Relaxed structures: C2/m As2Te3(100) on P63/mmc MoSe2(0001)

3 cells of As2Te3(100) on 12 of MoSe2(0001), with [001] along [1-210]; the film is strained by −0.9% and −5.0% in the plane and +2.3% along its normal. The learned potential PET-MAD placed the film on the substrate, for up to three pairs of terminations. DFT then relaxed up to 6 Å on each side of the interface, with the rest of the substrate held and the rest of the film rigid, and the same atoms of each slab alone.

The strained slab of C2/m As2Te3(100) alone (48 As and 72 Te atoms), relaxed in r2SCAN+rVV10:
120
Lattice="-4.9649 -8.5995 0 9.9299 -5.733 0 0 0 43.2" pbc="T T F"
Te 9.009 -5.512 7.126
Te 5.699 -3.601 7.125
Te 2.389 -1.69 7.125
As 3.112 -11.904 8.313
As -0.198 -9.993 8.313
As -3.508 -8.082 8.313
Te 5.701 -7.419 8.574
Te 2.391 -5.508 8.574
Te -0.919 -3.597 8.574
As 8.217 -6.884 9.664
As 4.907 -4.973 9.664
As 1.597 -3.062 9.664
Te 5.864 -10.959 10.055
Te 2.554 -9.048 10.055
Te -0.756 -7.137 10.055
Te 2.545 -12.885 10.688
Te -0.765 -10.973 10.688
Te -4.075 -9.062 10.688
As 5.147 -8.379 11.075
As 1.837 -6.468 11.075
As -1.473 -4.557 11.075
Te 7.666 -7.836 12.167
Te 4.357 -5.925 12.167
Te 1.047 -4.014 12.167
As 5.285 -11.963 12.416
As 1.975 -10.053 12.416
As -1.335 -8.142 12.416
Te 4.364 -9.738 13.619
Te 1.054 -7.827 13.619
Te -2.256 -5.916 13.619
Te 7.174 -4.827 14.618
Te 3.864 -2.917 14.618
Te 0.554 -1.006 14.618
As 4.582 -13.168 15.872
As 1.272 -11.257 15.872
As -2.038 -9.346 15.872
Te 7.143 -8.729 16.064
Te 3.833 -6.818 16.064
Te 0.523 -4.907 16.064
As 6.351 -6.292 17.16
As 3.041 -4.381 17.16
As -0.269 -2.47 17.16
Te 3.959 -10.428 17.487
Te 0.649 -8.517 17.487
Te -2.661 -6.606 17.487
Te 8.94 -5.615 18.23
Te 5.63 -3.704 18.23
Te 2.32 -1.793 18.23
As 6.552 -9.751 18.551
As 3.242 -7.84 18.551
As -0.068 -5.929 18.551
Te 5.758 -7.308 19.646
Te 2.448 -5.396 19.646
Te -0.862 -3.486 19.646
As 3.353 -11.467 19.841
As 0.043 -9.556 19.841
As -3.267 -7.645 19.841
Te 5.726 -11.201 21.092
Te 2.416 -9.29 21.092
Te -0.894 -7.379 21.092
Te 8.536 -6.291 22.091
Te 5.226 -4.38 22.091
Te 1.916 -2.469 22.091
As 2.633 -12.721 23.345
As -0.676 -10.81 23.345
As -3.986 -8.899 23.345
Te 5.194 -8.281 23.537
Te 1.884 -6.37 23.537
Te -1.426 -4.459 23.537
As 7.713 -7.755 24.633
As 4.403 -5.844 24.633
As 1.093 -3.933 24.633
Te 5.321 -11.891 24.961
Te 2.011 -9.98 24.961
Te -1.299 -8.069 24.961
Te 6.991 -5.168 25.704
Te 3.682 -3.257 25.704
Te 0.372 -1.346 25.704
As 4.604 -9.304 26.024
As 1.294 -7.393 26.024
As -2.016 -5.482 26.024
Te 7.119 -8.771 27.12
Te 3.809 -6.86 27.12
Te 0.499 -4.949 27.12
As 4.714 -12.931 27.314
As 1.404 -11.02 27.314
As -1.906 -9.109 27.314
Te 3.777 -10.754 28.566
Te 0.468 -8.842 28.566
Te -2.842 -6.931 28.566
Te 6.588 -5.843 29.565
Te 3.278 -3.932 29.565
Te -0.032 -2.021 29.565
As 8.96 -5.585 30.819
As 5.65 -3.673 30.819
As 2.34 -1.762 30.819
Te 6.564 -9.732 31.042
Te 3.254 -7.821 31.042
Te -0.056 -5.909 31.042
As 5.782 -7.268 32.144
As 2.471 -5.356 32.144
As -0.838 -3.445 32.144
Te 3.408 -11.368 32.569
Te 0.098 -9.457 32.569
Te -3.212 -7.546 32.569
Te 8.373 -6.6 33.172
Te 5.063 -4.689 33.172
Te 1.753 -2.778 33.172
As 6.022 -10.669 33.549
As 2.712 -8.758 33.549
As -0.598 -6.847 33.549
Te 5.242 -8.198 34.651
Te 1.932 -6.287 34.651
Te -1.378 -4.376 34.651
As 2.854 -12.327 34.954
As -0.456 -10.416 34.954
As -3.765 -8.505 34.954
Te 5.235 -12.017 36.151
Te 1.925 -10.106 36.151
Te -1.385 -8.195 36.151
